Relaxed structures: Fm-3m Rb2O(111) on P42/mnm TiO2(101)

4 cells of Rb2O(111) on 3 of TiO2(101), with [10-1] along [010]; the film is strained by −0.3% and −3.2% in the plane and +2.9% along its normal. The learned potential PET-MAD placed the film on the substrate, for up to three pairs of terminations. DFT then relaxed up to 6 Å on each side of the interface, with the rest of the substrate held and the rest of the film rigid, and the same atoms of each slab alone.

The interface (116 O, 40 Rb and 48 Ti atoms), relaxed in r2SCAN+rVV10:
204
Lattice="4.5875 0 0 0 16.3744 0 0 0 53.76" pbc="T T F"
O 0.961 1.795 6.928
O 1.33 4.523 6.929
O 0.961 7.253 6.928
O 1.33 9.981 6.929
O 0.961 12.711 6.928
O 1.33 15.439 6.929
Ti 0.228 0.342 7.733
Ti 2.066 3.07 7.733
Ti 0.228 5.8 7.733
Ti 2.066 8.528 7.733
Ti 0.228 11.258 7.733
Ti 2.066 13.986 7.733
O 3.197 1.435 8.373
O 3.683 4.165 8.374
O 3.197 6.893 8.373
O 3.683 9.623 8.374
O 3.197 12.351 8.373
O 3.683 15.081 8.374
O 0.923 0.213 9.405
O 1.37 2.943 9.406
O 0.923 5.671 9.405
O 1.37 8.401 9.406
O 0.923 11.13 9.405
O 1.37 13.859 9.406
Ti 2.401 1.361 10.085
Ti 4.48 4.089 10.083
Ti 2.401 6.819 10.085
Ti 4.48 9.547 10.083
Ti 2.401 12.277 10.085
Ti 4.48 15.005 10.083
O 3.674 2.569 10.874
O 3.206 5.298 10.875
O 3.674 8.027 10.874
O 3.206 10.756 10.875
O 3.674 13.485 10.874
O 3.206 16.214 10.875
O 1.404 1.347 11.843
O 0.891 4.076 11.845
O 1.404 6.805 11.843
O 0.891 9.534 11.845
O 1.404 12.264 11.843
O 0.891 14.992 11.845
Ti 0 2.554 12.611
Ti 2.294 5.283 12.611
Ti 0 8.012 12.611
Ti 2.294 10.741 12.611
Ti 0 13.47 12.611
Ti 2.294 16.199 12.611
O 3.689 0.998 13.367
O 3.192 3.727 13.367
O 3.689 6.456 13.367
O 3.192 9.185 13.367
O 3.689 11.914 13.367
O 3.192 14.643 13.367
O 0.898 2.507 14.34
O 1.396 5.237 14.34
O 0.898 7.966 14.34
O 1.396 10.695 14.34
O 0.898 13.424 14.34
O 1.396 16.153 14.34
Ti 0 0.952 15.097
Ti 2.294 3.681 15.097
Ti 0 6.41 15.097
Ti 2.294 9.139 15.097
Ti 0 11.868 15.097
Ti 2.294 14.597 15.097
O 3.192 2.125 15.853
O 3.689 4.854 15.853
O 3.192 7.583 15.853
O 3.689 10.312 15.853
O 3.192 13.041 15.853
O 3.689 15.77 15.853
O 0.898 0.905 16.826
O 1.396 3.634 16.826
O 0.898 6.363 16.826
O 1.396 9.092 16.826
O 0.898 11.821 16.826
O 1.396 14.55 16.826
Ti 2.294 2.078 17.582
Ti 0 4.807 17.582
Ti 2.294 7.536 17.582
Ti 0 10.265 17.582
Ti 2.294 12.995 17.582
Ti 0 15.724 17.582
O 3.192 0.522 18.339
O 3.689 3.251 18.339
O 3.192 5.98 18.339
O 3.689 8.71 18.339
O 3.192 11.439 18.339
O 3.689 14.168 18.339
O 1.396 2.032 19.312
O 0.898 4.761 19.312
O 1.396 7.49 19.312
O 0.898 10.219 19.312
O 1.396 12.948 19.312
O 0.898 15.677 19.312
Ti 2.294 0.476 20.068
Ti 0 3.205 20.068
Ti 2.294 5.934 20.068
Ti 0 8.663 20.068
Ti 2.294 11.392 20.068
Ti 0 14.121 20.068
O 3.701 1.662 20.864
O 3.186 4.388 20.859
O 3.701 7.116 20.861
O 3.18 9.849 20.864
O 3.695 12.576 20.859
O 3.18 15.303 20.86
O 1.379 0.443 21.812
O 0.924 3.173 21.814
O 1.387 5.902 21.814
O 0.915 8.63 21.812
O 1.369 11.36 21.814
O 0.907 14.089 21.814
Ti 0.105 1.65 22.579
Ti 2.214 4.378 22.564
Ti 0.092 7.107 22.572
Ti 2.189 9.837 22.58
Ti 0.08 12.565 22.564
Ti 2.202 15.293 22.571
O 3.65 0.079 23.293
O 3.248 2.812 23.296
O 3.67 5.524 23.287
O 3.231 8.266 23.295
O 3.633 11 23.295
O 3.211 13.712 23.287
O 0.935 1.579 24.337
O 1.392 4.303 24.336
O 0.932 7.028 24.326
O 1.359 9.768 24.338
O 0.9 12.491 24.336
O 1.362 15.215 24.325
Ti 2.524 2.641 24.941
Ti 4.412 5.349 24.928
Ti 2.506 8.084 24.94
Ti 4.357 10.829 24.94
Ti 2.47 13.536 24.927
Ti 4.376 16.27 24.937
O 3.312 1.249 25.812
O 3.609 3.97 25.835
O 3.316 6.693 25.777
O 3.57 9.438 25.812
O 3.271 12.158 25.835
O 3.566 14.88 25.775
Rb 1.704 10.263 28.029
Rb 0.569 2.032 28.051
Rb 3.123 5.659 28.371
Rb 3.707 13.911 28.396
O 0.849 4.508 29.623
O 1.399 12.719 29.636
O 3.155 8.726 29.75
O 3.666 0.512 29.759
Rb 0.878 7.39 30.29
Rb 1.357 15.564 30.354
Rb 3.193 3.095 30.573
Rb 3.647 11.299 30.564
Rb 3.505 0.468 32.548
Rb 1.04 4.673 32.464
Rb 3.333 8.652 32.534
Rb 1.212 12.845 32.477
O 3.421 3.251 33.573
O 1.127 7.345 33.573
O 3.421 11.439 33.573
O 1.127 15.532 33.573
Rb 1.127 1.884 34.567
Rb 3.421 5.978 34.567
Rb 1.127 10.071 34.567
Rb 3.421 14.165 34.567
Rb 3.422 3.252 36.554
Rb 1.128 7.345 36.554
Rb 3.422 11.439 36.554
Rb 1.128 15.533 36.554
O 1.127 1.887 37.558
O 3.421 5.98 37.558
O 1.127 10.074 37.558
O 3.421 14.168 37.558
Rb 3.421 0.52 38.552
Rb 1.127 4.613 38.552
Rb 3.421 8.707 38.552
Rb 1.127 12.8 38.552
Rb 1.128 1.887 40.539
Rb 3.422 5.981 40.539
Rb 1.128 10.075 40.539
Rb 3.422 14.168 40.539
O 3.421 0.522 41.543
O 1.127 4.616 41.543
O 3.421 8.709 41.543
O 1.127 12.803 41.543
Rb 3.423 3.268 42.56
Rb 1.13 7.362 42.56
Rb 3.423 11.455 42.56
Rb 1.13 15.549 42.56
Rb 3.429 0.577 44.568
Rb 1.135 4.67 44.568
Rb 3.429 8.764 44.568
Rb 1.135 12.857 44.568
O 3.423 3.29 45.543
O 1.129 7.384 45.543
O 3.423 11.477 45.543
O 1.129 15.571 45.543
Rb 1.135 1.974 46.745
Rb 3.428 6.067 46.745
Rb 1.135 10.161 46.745
Rb 3.428 14.254 46.745

The strained slab of Fm-3m Rb2O(111) alone (20 O and 40 Rb atoms), relaxed in r2SCAN+rVV10:
60
Lattice="4.5875 0 0 0 16.3744 0 0 0 32" pbc="T T F"
Rb 1.129 1.808 6.91
Rb 3.423 5.905 6.905
Rb 1.13 9.999 6.905
Rb 3.421 14.1 6.906
O 3.422 0.486 8.034
O 1.128 4.582 8.034
O 3.423 8.675 8.031
O 1.128 12.771 8.033
Rb 3.421 3.212 9.02
Rb 1.128 7.305 9.019
Rb 3.421 11.4 9.015
Rb 1.128 15.488 9.024
Rb 3.42 0.524 11.011
Rb 1.126 4.617 11.012
Rb 3.42 8.712 11.011
Rb 1.126 12.801 11.014
O 3.419 3.266 12.018
O 1.125 7.359 12.018
O 3.419 11.453 12.018
O 1.125 15.547 12.018
Rb 1.125 1.899 13.012
Rb 3.419 5.992 13.012
Rb 1.125 10.086 13.012
Rb 3.419 14.18 13.012
Rb 3.42 3.266 14.999
Rb 1.127 7.36 14.999
Rb 3.42 11.454 14.999
Rb 1.127 15.547 14.999
O 1.125 1.901 16.003
O 3.419 5.995 16.003
O 1.125 10.088 16.003
O 3.419 14.182 16.003
Rb 3.419 0.534 16.997
Rb 1.125 4.628 16.997
Rb 3.419 8.721 16.997
Rb 1.125 12.815 16.997
Rb 1.127 1.902 18.984
Rb 3.42 5.996 18.984
Rb 1.127 10.089 18.984
Rb 3.42 14.183 18.984
O 3.419 0.537 19.988
O 1.125 4.63 19.988
O 3.419 8.724 19.988
O 1.125 12.818 19.988
Rb 3.422 3.283 21.005
Rb 1.128 7.376 21.005
Rb 3.422 11.47 21.005
Rb 1.128 15.563 21.005
Rb 3.427 0.591 23.013
Rb 1.133 4.685 23.013
Rb 3.427 8.778 23.013
Rb 1.133 12.872 23.013
O 3.421 3.305 23.988
O 1.127 7.398 23.988
O 3.421 11.492 23.988
O 1.127 15.585 23.988
Rb 1.133 1.988 25.19
Rb 3.426 6.082 25.19
Rb 1.133 10.175 25.19
Rb 3.426 14.269 25.19
